Relaxed structures from a DFT study of these cases:
- an In vacancy with added 2 H near the interface of amorphous Al2O3 on amorphous In3GaZn2O8
- an In vacancy near the interface of amorphous Al2O3 on amorphous In3GaZn2O8

They can include metastable forms and reference structures, such as a clean host or a free molecule. Learned potentials proposed many of the starting structures, and made any amorphous part.

A periodic cell (Al52Ga10H2In29O158Zn20, charge +1, net moment 2 μB), relaxed in r2SCAN:
271
Lattice="11 0 0 0 11 0 0 0 26.1985" pbc="T T T"
O 7.522 9.479 0.24
O 0.322 10.067 0.205
In 8.239 3.527 0.395
O 5.539 7.156 0.647
In 2.543 3.755 0.655
Zn 6.937 0.253 0.804
Zn 3.586 0.358 0.777
O 9.2 5.196 1.029
Ga 5.714 5.262 1.07
In 3.459 7.466 1.116
In 9.387 9.126 1.056
O 5.952 3.2 1.172
O 1.305 7.734 1.166
O 3.835 5.227 1.441
In 0.072 6.032 1.415
Zn 0.047 2.424 1.635
O 9.175 2.263 1.726
O 3.253 9.696 1.748
O 3.275 2.05 1.936
Zn 1.317 9.719 1.958
O 1.023 3.987 2.29
O 5.852 0.155 2.419
O 9.408 7.519 2.396
O 8.836 10.565 2.525
O 0.854 0.797 2.596
Zn 8.434 5.759 2.725
In 5.304 2.152 2.83
O 6.5 5.624 2.794
O 3.898 7.285 3.192
Zn 4.065 5.216 3.441
Ga 10.293 0.101 3.509
Ga 2.33 1.547 3.498
Zn 8.847 2.757 3.533
O 0.53 6.519 3.623
O 0.207 9.444 3.621
In 4.223 9.477 3.594
O 7.135 2.016 3.986
O 9.415 4.525 4.045
Ga 10.162 7.756 4.094
In 7.231 10.705 4.075
O 6.096 8.966 4.241
O 3.62 0.442 4.298
O 4.68 3.57 4.262
In 0.617 4.453 4.337
Zn 2.267 7.149 4.314
O 10.04 1.525 4.626
In 6.349 6.914 4.555
O 1.752 2.587 4.919
O 2.595 5.307 4.852
O 8.493 7.117 4.982
O 2.846 8.792 5.221
Zn 1.078 9.535 5.394
O 8.861 10.117 5.423
In 6.308 2.965 5.668
O 6.806 5.059 5.84
O 10.803 8.087 5.895
Zn 4.399 0.511 6.069
O 6.488 0.544 6.063
In 8.934 5.052 6.064
In 3.159 3.885 6.178
O 4.988 6.957 6.163
In 8.986 0.987 6.349
O 0.084 4.818 6.383
Zn 1.109 1.642 6.534
O 4.535 2.374 6.66
O 8.167 2.995 6.77
In 8.83 8.409 6.773
O 0.967 10.741 6.866
Zn 0.359 6.587 7.093
In 3.798 8.293 7.11
Zn 5.779 5.701 7.374
O 10.46 2.14 7.498
O 4.321 10.303 7.636
O 9.319 6.463 7.664
O 2.097 2.838 7.763
O 1.721 7.823 7.888
O 7.133 8.754 7.887
O 4.181 4.734 8.086
In 6.448 10.758 8.065
Ga 0.9 9.536 8.234
O 8.453 0.477 8.343
In 4.074 2.631 8.723
In 8.062 2.56 8.851
O 10.177 9.202 8.875
O 6.085 1.822 8.959
In 0.43 3.267 9.081
O 6.524 5.895 9.215
O 4.28 7.9 9.23
Zn 8.582 5.662 9.263
O 9.41 3.944 9.68
In 6.562 8.03 9.777
O 1.861 9.737 9.813
O 0.022 1.324 9.937
Zn 2.272 7.666 9.881
In 4.011 10.082 9.923
O 3.465 1.138 10.022
In 4.615 5.474 10.072
In 9.431 0.017 10.152
O 6.117 10.099 10.196
O 1.885 3.973 10.379
Ga 10.204 8.082 10.399
O 8.584 7.23 10.462
Zn 1.654 0.576 10.569
O 0.586 6.942 10.65
O 4.658 3.468 10.73
O 8.095 1.591 10.862
Zn 5.986 1.698 10.906
O 3.162 6.463 11.271
Ga 3.035 2.94 11.569
O 10.017 9.561 11.578
O 6.162 7.182 11.787
In 1.308 5.367 11.919
In 9.127 2.901 12.046
O 3.709 9.786 12.014
H 3.547 6.891 12.059
O 2.044 1.51 12.207
Zn 8.04 6.426 12.178
O 10.804 3.942 12.458
O 5.443 1.23 12.644
O 7.935 4.585 12.597
O 5.904 8.19 12.838
Zn 5.428 10.271 12.761
O 2.862 4.203 12.892
O 10.058 1.315 13.274
Ga 9.999 9.065 13.357
O 8.741 7.688 13.479
Ga 0.886 1.436 13.59
H 4.484 7.666 13.556
In 2.515 9.366 13.577
O 0.667 8.351 13.771
O 3.596 7.438 13.935
O 0.801 5.679 14.023
Ga 5.913 2.105 14.146
Al 10.945 4.185 14.197
O 7.76 2.434 14.332
O 5.716 3.94 14.258
Al 7.544 4.266 14.292
Zn 3.954 4.722 14.257
O 1.403 10.925 14.486
In 7.137 8.352 14.621
O 6.281 10.266 14.571
O 0.915 2.847 14.762
O 9.458 9.952 14.886
O 9.409 4.484 15.039
Al 0.693 7.081 14.998
In 9.17 1.083 15.21
O 7.298 5.763 15.358
O 3.064 9.314 15.657
O 5.258 1.538 15.828
O 4.064 5.739 15.935
O 10.178 7.247 15.915
Al 3.656 7.602 15.896
Al 8.977 5.941 16.019
O 5.606 7.651 15.977
O 1.947 6.842 16.164
Al 1.839 10.488 16.202
Al 6.109 10.989 16.176
O 2.99 3.489 16.325
Al 5.779 5.829 16.432
Al 9.754 8.968 16.368
Al 1.249 2.622 16.534
O 8.061 8.474 16.644
O 7.769 0.393 16.706
O 10.384 2.031 16.704
Al 2.377 5.149 16.693
O 2.062 1.094 16.841
Al 4.541 2.826 16.907
O 0.318 9.694 16.912
O 0.615 4.312 17.01
O 5.755 4.137 17.2
Al 9.776 3.546 17.417
O 5.481 9.836 17.362
Al 6.523 8.27 17.511
O 8.871 5.121 17.566
O 8.037 2.842 17.826
O 3.841 7.742 17.867
O 6.609 6.391 17.983
Al 7.252 4.4 18.148
O 2.602 10.233 18.195
Al 7.888 1.174 18.303
O 4.227 1.979 18.404
O 2.524 5.3 18.444
Al 4.096 9.397 18.361
Al 2.548 1.106 18.68
O 1.422 2.561 18.742
Al 0.847 9.613 18.653
Al 2.696 6.953 18.961
Al 1.092 4.364 19.093
O 6.466 0.577 19.168
O 10.198 3.476 19.196
O 1.314 7.991 19.152
O 10.135 9.087 19.227
O 9.318 0.845 19.313
O 6.798 8.547 19.256
O 0.017 5.749 19.439
O 0.793 0.198 19.535
Al 10.877 1.824 19.509
Al 7.189 6.812 19.706
Al 5.069 1.547 19.949
O 7.481 4.735 19.887
Al 10.646 7.438 19.899
Al 9.414 5.038 19.96
O 8.903 6.814 20.03
O 4.513 9.37 20.147
Al 9.454 10.333 20.247
Al 6.36 10.003 20.309
O 3.341 0.895 20.377
O 3.408 6.785 20.556
O 1.817 4.303 20.89
O 5.905 6.404 20.88
O 5.879 2.849 20.954
O 7.956 10.213 21.079
O 0.427 1.898 21.246
Al 6.098 4.648 21.333
Al 4.798 7.777 21.315
Al 0.935 0.187 21.45
O 5.545 0.384 21.387
O 2.066 9.831 21.54
Al 3.775 10.509 21.479
O 9.81 4.641 21.638
Al 2.909 5.498 21.647
O 0.125 7.439 21.614
O 10.398 10.39 21.717
O 6.138 8.804 21.978
Al 1.338 3.092 22.086
O 4.329 4.583 22.213
Al 6.467 1.703 22.303
Al 1.673 8.159 22.392
Al 0.074 5.765 22.531
O 3.589 8.263 22.595
O 8.132 2.292 22.69
Al 7.527 9.583 22.672
O 7.147 4.857 22.837
O 1.849 6.3 22.805
O 2.731 2.41 23.002
Al 8.782 4.089 22.977
O 0.607 4.041 23.333
O 3.952 10.916 23.295
O 0.98 0.418 23.424
Al 10.423 10.002 23.424
Al 4.1 3.407 23.523
O 8.949 8.902 23.48
O 6.998 0.089 23.582
O 5.55 2.401 23.69
O 9.783 5.89 23.774
Al 2.615 0.855 23.879
O 0.714 8.806 23.86
O 4.957 6.424 24.102
Al 6.507 5.754 24.248
Al 4.095 7.894 24.226
Al 8.489 1.485 24.26
Al 9.201 7.378 24.428
Al 5.374 10.793 24.362
O 9.796 0.319 24.563
O 9.305 3.359 24.603
O 5.333 9.088 24.83
O 7.505 7.11 24.854
Al 0.036 3.84 24.966
O 3.965 3.393 25.307
Al 0.493 0.605 25.362
O 2.771 8.036 25.36
O 2.313 0.617 25.557
Al 5.647 2.594 25.603
O 6.549 4.593 25.586
Al 0.979 8.403 25.626
O 7.425 1.79 25.664
O 5.149 0.769 25.832
O 10.226 7.762 25.804
Al 6.499 8.206 25.841
O 0.416 2.325 25.87
O 0.977 4.947 25.973

A periodic cell (Al52Ga10H2In29O158Zn20, charge +1, net moment 2 μB), relaxed in r2SCAN:
271
Lattice="11 0 0 0 11 0 0 0 26.1985" pbc="T T T"
O 7.537 9.489 0.23
O 0.333 10.066 0.207
In 8.244 3.534 0.418
In 2.57 3.791 0.641
O 5.556 7.168 0.631
Zn 6.948 0.249 0.828
Zn 3.598 0.376 0.787
O 9.211 5.209 1.036
Ga 5.737 5.283 1.066
In 3.482 7.486 1.125
In 9.392 9.124 1.062
O 5.985 3.216 1.159
O 1.324 7.744 1.166
O 3.861 5.251 1.438
In 0.083 6.052 1.415
Zn 0.062 2.495 1.608
O 9.203 2.279 1.747
O 3.267 9.705 1.744
O 3.291 2.087 1.911
Zn 1.335 9.71 1.966
O 1.042 4.045 2.276
O 5.831 0.168 2.429
O 9.411 7.536 2.42
O 0.866 0.844 2.52
O 8.819 10.573 2.518
Zn 8.443 5.773 2.736
In 5.331 2.179 2.813
O 6.509 5.65 2.797
O 3.909 7.312 3.202
Ga 10.316 0.156 3.402
Zn 4.102 5.226 3.444
Ga 2.317 1.605 3.459
Zn 8.877 2.765 3.57
O 0.545 6.575 3.633
O 0.207 9.495 3.628
In 4.232 9.508 3.603
O 7.165 2.027 3.964
O 9.431 4.544 4.045
Ga 10.16 7.786 4.122
In 7.222 10.745 4.107
O 4.714 3.57 4.23
O 6.106 8.976 4.234
O 3.499 0.429 4.285
In 0.633 4.51 4.322
Zn 2.287 7.188 4.333
O 10.078 1.493 4.609
In 6.355 6.929 4.58
O 2.629 5.342 4.832
O 1.75 2.642 4.889
O 8.491 7.125 5.015
O 2.848 8.827 5.257
Zn 1.08 9.58 5.414
O 8.745 10.129 5.53
In 6.295 2.918 5.671
O 6.266 0.585 5.94
O 6.801 5.019 5.871
O 10.789 8.143 5.918
Zn 4.229 0.603 6.053
In 8.946 5.05 6.071
O 4.999 6.982 6.2
In 3.09 3.989 6.252
O 0.12 4.91 6.343
In 9.218 0.929 6.424
Zn 1.116 1.681 6.476
O 4.449 2.46 6.644
O 8.228 2.946 6.722
In 8.806 8.416 6.838
O 0.81 10.781 6.898
Zn 0.369 6.641 7.107
In 3.837 8.365 7.139
O 10.508 2.25 7.431
Zn 5.698 5.629 7.373
O 9.309 6.464 7.676
O 4.239 10.416 7.655
O 2.046 2.82 7.764
O 1.754 7.865 7.921
O 7.073 8.852 7.918
In 6.392 10.865 7.91
O 4.084 4.784 8.155
O 8.408 0.494 8.344
Ga 0.843 9.534 8.272
In 4.023 2.672 8.736
O 6.048 1.936 8.814
In 8.035 2.57 8.815
O 10.11 9.144 8.856
O 6.531 5.797 9.139
In 0.388 3.116 9.155
Zn 8.581 5.621 9.252
O 4.402 8.133 9.255
O 9.398 3.91 9.698
In 6.568 7.921 9.714
Zn 2.275 7.552 9.89
O 1.786 9.742 9.87
In 3.908 10.143 9.938
O 3.315 1.185 10.049
O 10.741 1.322 10.211
O 6.04 10.698 10.174
In 4.684 5.428 10.263
In 9.117 10.907 10.259
O 1.895 3.737 10.402
Ga 10.173 8.02 10.386
O 8.534 7.168 10.478
Zn 1.428 0.542 10.618
O 0.519 6.845 10.589
O 4.698 3.383 10.739
O 7.031 9.801 10.831
O 7.984 1.674 10.875
Zn 6.002 1.802 10.898
O 3.137 6.424 11.189
Ga 3.076 2.719 11.569
O 5.965 6.84 11.6
O 10.041 9.507 11.568
In 1.458 5.297 11.837
In 9.262 2.904 11.887
O 3.915 9.684 12.044
H 5.303 7.33 12.113
Zn 7.912 6.359 12.157
O 2.065 1.302 12.278
O 10.881 3.964 12.428
O 7.986 4.523 12.586
O 5.339 1.399 12.7
O 2.928 4.035 12.867
Zn 5.348 10.509 12.913
H 3.523 6.882 13.235
O 10.037 1.327 13.294
Ga 9.972 9.023 13.332
O 8.542 7.768 13.368
In 2.52 9.376 13.526
Ga 0.865 1.375 13.617
O 0.65 8.322 13.727
O 3.568 7.537 13.946
O 0.962 5.626 14.04
Ga 5.925 2.184 14.209
Al 0.021 4.175 14.159
O 5.754 4.009 14.321
Al 7.62 4.249 14.288
Zn 3.871 4.46 14.369
O 7.75 2.436 14.454
O 1.37 10.857 14.516
O 6.287 10.259 14.578
In 7.213 8.412 14.743
O 0.939 2.809 14.76
O 9.422 9.897 14.88
O 9.482 4.481 14.999
Al 0.753 7.058 14.958
In 9.174 1.073 15.217
O 7.368 5.754 15.358
O 3.115 9.313 15.633
O 10.189 7.234 15.831
O 5.252 1.528 15.857
O 4.068 5.742 15.9
Al 3.669 7.588 15.863
O 5.652 7.634 15.946
Al 9.04 5.894 16.009
O 1.946 6.863 16.205
Al 1.88 10.457 16.214
Al 6.112 10.996 16.208
O 3.029 3.493 16.282
Al 5.804 5.788 16.37
Al 9.798 8.941 16.37
Al 1.255 2.596 16.532
O 7.778 0.374 16.714
O 10.403 2.007 16.715
Al 2.378 5.157 16.688
O 8.105 8.471 16.712
O 2.094 1.08 16.837
Al 4.553 2.815 16.941
O 0.345 9.668 16.917
O 0.648 4.291 17.012
O 5.767 4.123 17.198
Al 9.792 3.512 17.435
O 5.508 9.804 17.36
Al 6.535 8.226 17.537
O 8.906 5.093 17.558
O 8.05 2.826 17.839
O 3.886 7.721 17.856
O 6.627 6.363 17.964
Al 7.268 4.396 18.138
O 2.626 10.21 18.181
Al 7.902 1.156 18.314
O 4.231 1.975 18.429
O 2.557 5.278 18.438
Al 4.12 9.374 18.362
Al 2.557 1.083 18.691
O 1.441 2.545 18.735
Al 0.872 9.592 18.66
Al 2.734 6.935 18.951
Al 1.123 4.347 19.093
O 6.472 0.556 19.165
O 10.217 3.456 19.204
O 1.346 7.97 19.15
O 10.167 9.071 19.237
O 9.339 0.823 19.313
O 6.806 8.513 19.272
O 0.043 5.73 19.434
O 0.826 0.188 19.525
Al 10.898 1.806 19.509
Al 7.21 6.776 19.709
O 7.502 4.726 19.879
Al 10.674 7.419 19.898
Al 5.082 1.525 19.968
Al 9.438 5.023 19.96
O 8.928 6.796 20.015
O 4.529 9.351 20.146
Al 6.373 9.977 20.319
Al 9.47 10.313 20.252
O 3.352 0.868 20.386
O 3.435 6.768 20.552
O 1.842 4.288 20.885
O 5.925 6.381 20.881
O 5.906 2.827 20.961
O 7.971 10.199 21.079
O 0.45 1.887 21.241
Al 6.112 4.627 21.338
Al 4.822 7.755 21.321
O 5.561 0.362 21.39
Al 0.958 0.177 21.451
O 2.073 9.81 21.531
Al 3.787 10.476 21.491
O 9.825 4.637 21.64
Al 2.93 5.486 21.643
O 0.141 7.425 21.613
O 10.416 10.388 21.715
O 6.161 8.788 21.977
Al 1.356 3.083 22.085
O 4.348 4.566 22.207
Al 6.494 1.675 22.316
Al 1.686 8.15 22.392
Al 0.093 5.758 22.534
O 3.608 8.271 22.587
O 8.156 2.285 22.694
Al 7.543 9.579 22.679
O 7.165 4.85 22.834
O 1.872 6.294 22.798
O 2.746 2.404 23.004
Al 8.794 4.081 22.975
O 0.624 4.04 23.324
O 3.963 10.91 23.299
O 0.999 0.406 23.415
Al 10.447 10.011 23.428
Al 4.121 3.395 23.52
O 8.972 8.909 23.484
O 7.004 0.087 23.573
O 5.57 2.389 23.69
O 9.808 5.891 23.779
Al 2.627 0.85 23.882
O 0.727 8.799 23.86
O 4.98 6.434 24.068
Al 6.527 5.762 24.239
Al 4.112 7.899 24.222
Al 8.53 1.514 24.277
Al 9.225 7.382 24.428
Al 5.388 10.8 24.367
O 9.821 0.33 24.567
O 9.318 3.363 24.605
O 7.524 7.121 24.841
O 5.349 9.093 24.823
Al 0.05 3.856 24.958
O 3.992 3.404 25.3
Al 0.509 0.611 25.381
O 2.788 8.036 25.357
O 2.325 0.617 25.558
Al 5.67 2.596 25.6
O 6.572 4.611 25.58
Al 0.996 8.406 25.628
O 7.447 1.792 25.671
O 5.165 0.776 25.836
O 10.242 7.76 25.813
Al 6.519 8.215 25.83
O 0.433 2.339 25.854
O 0.99 4.966 25.96

A periodic cell (Al52Ga10H2In29O158Zn20, charge +1, net moment 2 μB), relaxed in r2SCAN:
271
Lattice="11 0 0 0 11 0 0 0 26.1985" pbc="T T T"
O 7.517 9.478 0.233
O 0.318 10.057 0.206
In 8.238 3.527 0.391
O 5.539 7.153 0.648
In 2.545 3.754 0.653
Zn 6.936 0.248 0.818
Zn 3.586 0.357 0.785
O 9.203 5.191 1.039
Ga 5.713 5.259 1.068
In 3.461 7.466 1.12
In 9.378 9.116 1.05
O 5.946 3.201 1.167
O 1.303 7.726 1.172
O 3.833 5.227 1.441
In 0.074 6.024 1.425
Zn 0.043 2.452 1.625
O 9.175 2.268 1.728
O 3.248 9.689 1.75
O 3.266 2.057 1.939
Zn 1.312 9.708 1.96
O 1.023 4 2.304
O 5.827 0.169 2.421
O 9.396 7.521 2.401
O 8.811 10.566 2.509
O 0.847 0.808 2.563
Zn 8.431 5.758 2.73
In 5.295 2.168 2.828
O 6.498 5.615 2.793
O 3.887 7.281 3.2
Ga 10.284 0.125 3.45
Zn 4.043 5.21 3.439
Ga 2.302 1.561 3.496
Zn 8.833 2.77 3.533
O 0.507 6.523 3.639
O 0.182 9.46 3.62
In 4.207 9.477 3.605
O 7.125 2.031 3.974
O 9.41 4.53 4.061
Ga 10.14 7.763 4.102
In 7.211 10.723 4.08
O 6.095 8.962 4.197
O 3.546 0.42 4.299
O 4.665 3.571 4.27
Zn 2.245 7.151 4.31
In 0.602 4.455 4.361
In 6.332 6.915 4.538
O 10.037 1.524 4.59
O 1.738 2.588 4.938
O 2.576 5.312 4.851
O 8.473 7.118 4.986
O 2.811 8.785 5.229
Zn 1.052 9.55 5.393
O 8.802 10.13 5.459
In 6.297 2.941 5.679
O 6.787 5.051 5.857
O 10.773 8.103 5.911
O 6.373 0.539 5.994
Zn 4.314 0.518 6.066
In 8.91 5.046 6.082
In 3.164 3.902 6.18
O 5.012 7.01 6.174
In 9.094 0.988 6.36
O 0.06 4.832 6.419
Zn 1.173 1.644 6.596
O 4.513 2.373 6.671
O 8.172 2.965 6.739
In 8.783 8.409 6.773
O 0.886 10.746 6.874
Zn 0.313 6.607 7.119
In 3.758 8.285 7.118
Zn 5.806 5.756 7.385
O 10.491 2.171 7.503
O 4.269 10.289 7.62
O 9.261 6.477 7.687
O 2.109 2.885 7.795
O 1.688 7.827 7.928
O 7.114 8.783 7.924
O 4.168 4.783 8
In 6.43 10.793 7.968
Ga 0.853 9.534 8.242
O 8.449 0.49 8.316
In 4.115 2.669 8.74
In 8.082 2.576 8.841
O 6.113 1.883 8.94
O 10.131 9.192 8.903
In 0.399 3.366 9.045
Zn 8.487 5.696 9.291
O 6.437 5.997 9.277
O 4.259 7.91 9.269
O 9.376 4 9.639
In 6.537 8.124 9.826
O 1.809 9.772 9.823
O 0.03 1.369 9.863
In 3.965 10.096 9.895
O 3.471 1.139 9.973
In 4.444 5.57 9.962
Zn 2.171 7.734 9.954
In 9.474 0.024 10.112
O 6.071 10.299 10.078
O 1.794 4.082 10.388
Ga 10.105 8.09 10.448
Zn 1.664 0.666 10.516
O 8.484 7.223 10.549
O 4.535 3.601 10.666
O 0.492 6.961 10.681
Zn 6.109 1.303 10.814
O 8.158 1.559 10.849
O 3.076 6.535 11.306
Ga 2.987 3.058 11.553
O 9.994 9.585 11.599
In 1.213 5.406 11.959
O 6.304 8.514 11.962
O 3.727 9.764 11.999
In 9.077 2.846 12.147
H 3.466 6.934 12.109
O 2.044 1.583 12.167
Zn 8.048 6.435 12.298
O 10.761 3.909 12.509
O 5.513 1.168 12.605
O 7.948 4.589 12.663
O 6.21 7.307 12.843
Zn 5.45 10.21 12.768
O 2.81 4.266 12.919
O 10.091 1.266 13.291
Ga 10.045 9.105 13.384
Ga 0.921 1.446 13.578
H 4.564 7.447 13.563
O 8.852 7.687 13.557
In 2.562 9.36 13.58
O 0.71 8.363 13.796
O 3.657 7.441 13.938
O 0.716 5.693 14.041
Ga 5.938 2.067 14.099
Al 10.931 4.167 14.244
O 7.796 2.405 14.292
O 5.722 3.892 14.288
Al 7.543 4.242 14.344
Zn 3.954 4.661 14.282
O 1.465 10.939 14.469
In 7.148 8.258 14.609
O 6.281 10.154 14.565
O 0.927 2.835 14.777
O 9.505 9.96 14.928
Al 0.694 7.091 15.024
In 9.212 1.064 15.233
O 9.415 4.427 15.151
O 7.316 5.741 15.397
O 3.082 9.294 15.661
O 5.286 1.494 15.789
O 4.084 5.718 15.939
Al 3.681 7.585 15.902
O 10.208 7.235 15.984
O 5.619 7.623 15.995
Al 8.991 5.944 16.077
O 1.976 6.821 16.15
Al 1.861 10.478 16.192
Al 6.127 10.939 16.151
O 3.02 3.471 16.311
Al 9.768 8.957 16.401
Al 1.273 2.605 16.549
Al 5.785 5.808 16.46
O 8.074 8.439 16.645
O 7.775 0.375 16.693
O 10.412 2.01 16.727
Al 2.401 5.131 16.695
O 2.092 1.079 16.837
Al 4.571 2.788 16.883
O 0.349 9.686 16.91
O 0.641 4.303 17.002
O 5.771 4.11 17.207
Al 9.79 3.546 17.391
O 5.499 9.816 17.363
Al 6.538 8.252 17.517
O 8.887 5.123 17.626
O 8.053 2.83 17.805
O 3.852 7.727 17.871
O 6.613 6.369 18.003
Al 7.261 4.379 18.166
O 2.624 10.221 18.2
Al 7.898 1.161 18.291
O 4.253 1.951 18.386
O 2.541 5.286 18.445
Al 4.114 9.381 18.364
Al 0.87 9.604 18.649
Al 2.571 1.09 18.674
O 1.444 2.549 18.725
Al 2.707 6.939 18.964
Al 1.105 4.351 19.09
O 6.483 0.565 19.168
O 10.219 3.465 19.179
O 1.327 7.982 19.152
O 10.144 9.078 19.207
O 9.328 0.83 19.3
O 6.811 8.535 19.26
O 0.035 5.741 19.438
O 0.806 0.188 19.526
Al 10.89 1.812 19.487
Al 7.199 6.8 19.718
Al 5.085 1.534 19.943
O 7.487 4.714 19.901
Al 9.427 5.028 19.94
Al 10.656 7.429 19.893
O 8.914 6.803 20.027
O 4.526 9.358 20.149
Al 9.463 10.321 20.238
Al 6.372 9.991 20.311
O 3.356 0.891 20.371
O 3.418 6.774 20.559
O 1.827 4.29 20.886
O 5.914 6.394 20.888
O 5.883 2.837 20.954
O 7.968 10.202 21.078
O 0.436 1.889 21.231
Al 6.105 4.636 21.336
Al 4.806 7.768 21.322
Al 0.943 0.179 21.439
O 5.556 0.372 21.385
O 2.077 9.826 21.536
Al 3.785 10.505 21.476
O 9.816 4.633 21.625
Al 2.915 5.487 21.647
O 0.131 7.437 21.609
O 10.409 10.377 21.706
O 6.148 8.795 21.982
Al 1.339 3.082 22.081
O 4.335 4.573 22.215
Al 6.472 1.693 22.304
Al 1.678 8.152 22.39
Al 0.075 5.758 22.52
O 3.592 8.254 22.597
O 8.137 2.284 22.689
Al 7.536 9.579 22.674
O 7.152 4.848 22.838
O 1.85 6.29 22.799
O 2.73 2.399 23.002
Al 8.789 4.084 22.969
O 0.607 4.032 23.326
O 3.957 10.911 23.292
O 0.98 0.408 23.419
Al 10.434 10.002 23.419
Al 4.102 3.395 23.522
O 8.959 8.9 23.479
O 7 0.083 23.582
O 5.553 2.391 23.69
O 9.784 5.885 23.764
Al 2.615 0.843 23.878
O 0.719 8.799 23.859
O 4.961 6.419 24.102
Al 6.512 5.75 24.245
Al 4.094 7.885 24.228
Al 8.494 1.484 24.263
Al 9.205 7.373 24.422
Al 5.376 10.787 24.364
O 9.8 0.316 24.562
O 9.307 3.356 24.602
O 7.509 7.109 24.849
O 5.329 9.083 24.831
Al 0.039 3.834 24.96
O 3.967 3.388 25.305
Al 0.493 0.598 25.368
O 2.769 8.023 25.363
O 2.313 0.603 25.557
Al 5.647 2.584 25.602
O 6.555 4.595 25.587
Al 0.977 8.393 25.627
O 7.426 1.786 25.666
O 5.147 0.764 25.833
O 10.227 7.751 25.803
Al 6.498 8.2 25.837
O 0.419 2.321 25.867
O 0.974 4.94 25.975
